Computed properties of CrAg3Te3S (R3m)

This crystal was modelled from CrAg3Se4 (P-43m; itself a constructed crystal) by replacing Se by S, then replacing 75% of the S by Te in an ordered pattern.

Structure relaxed by r2SCAN in our DFT code. Relaxed separately: the hybrid HSE06 (our DFT code) and PBEsol (our DFT code).

Computing times, on virtual CPUs of a shared AMD EPYC server
Method | k-points | One run
r2SCAN (our DFT code) | 6×6×6 | 3 min on 1 CPU
PBEsol (our DFT code) | 6×6×6 | 1.7 min on 1 CPU
mBEEF (VASP) | 6×6×6 | not given
HISS (our DFT code) | 5×5×5 | 69 s on 12 CPUs
HSE06 (our DFT code) | 5×5×5 | 81 s on 12 CPUs
PBEsol+DMFT (w2dynamics) | 6×6×6 | not given
One run is the wall time to compute the 8-atom cell from scratch, at fixed geometry with those k-points, plus any analysis of its bands, orbitals and charges, which differs between methods. DMFT's k-points and times are for primitive cells, which can have fewer atoms, and one run covers its bands and all the iterations of its loop.

r2SCAN tends to overstate a metal's moments. The formation energy's elemental references include the S8 molecule. HSE06 tends to make a metal's bands too wide and its moments too large, so a GGA is often nearer to measurement. Bulk CrAg3Te3S was computed with parallel spins. At its relaxed geometry under PBEsol, the lower of two antiparallel starts ends about 30 meV per magnetic atom higher, and no other order was tried. That test may not hold for r2SCAN, which finds much larger moments.

data_CrAg3Te3S
_symmetry_space_group_name_H-M 'R3m'
_symmetry_Int_Tables_number 160
_cell_length_a 8.711
_cell_length_b 8.711
_cell_length_c 11.557
_cell_angle_alpha 90
_cell_angle_beta 90
_cell_angle_gamma 120
loop_
_atom_site_label
_atom_site_fract_x
_atom_site_fract_y
_atom_site_fract_z
Cr1 0 0 0.5044
Te1 0.1691 0.3383 0.0973
S1 0 0 0.6944
Ag1 0.502 0.004 0.0031

Formation energy (eV/atom): r2SCAN gives −0.127, HSE06 gives −0.112, PBEsol gives −0.022
Spin moment per atom (μB): r2SCAN gives 0.15, HSE06 gives 0.13, PBEsol gives 0.14
Volume per atom (Å³): r2SCAN gives 31.65, HSE06 gives 33.16, PBEsol gives 29.40
Bulk modulus (GPa): PBEsol gives 22

It has no band gap in r2SCAN. It has none in HISS or HSE06 either. Dynamical mean-field theory (PBEsol+DMFT in w2dynamics; U = 4.5 eV and J = 0.7 eV on Cr d; a static U of 3 eV on S p and 2 eV on Te p) describes the paramagnet at 600 K. Such results depend on U and J, and some true Mott insulators stay metals. The paramagnet is a metal whose quasiparticles are damped, so its mass enhancement is rough. It has a mass enhancement of 2.8 and unscreened d moments of up to 1.9 μB.

At 0 K, r2SCAN finds no imaginary vibration at the zone centre. Its r2SCAN energy of mixing from CrAg3S4 and CrAg3Te4 in the P-43m structure is −7 meV/atom.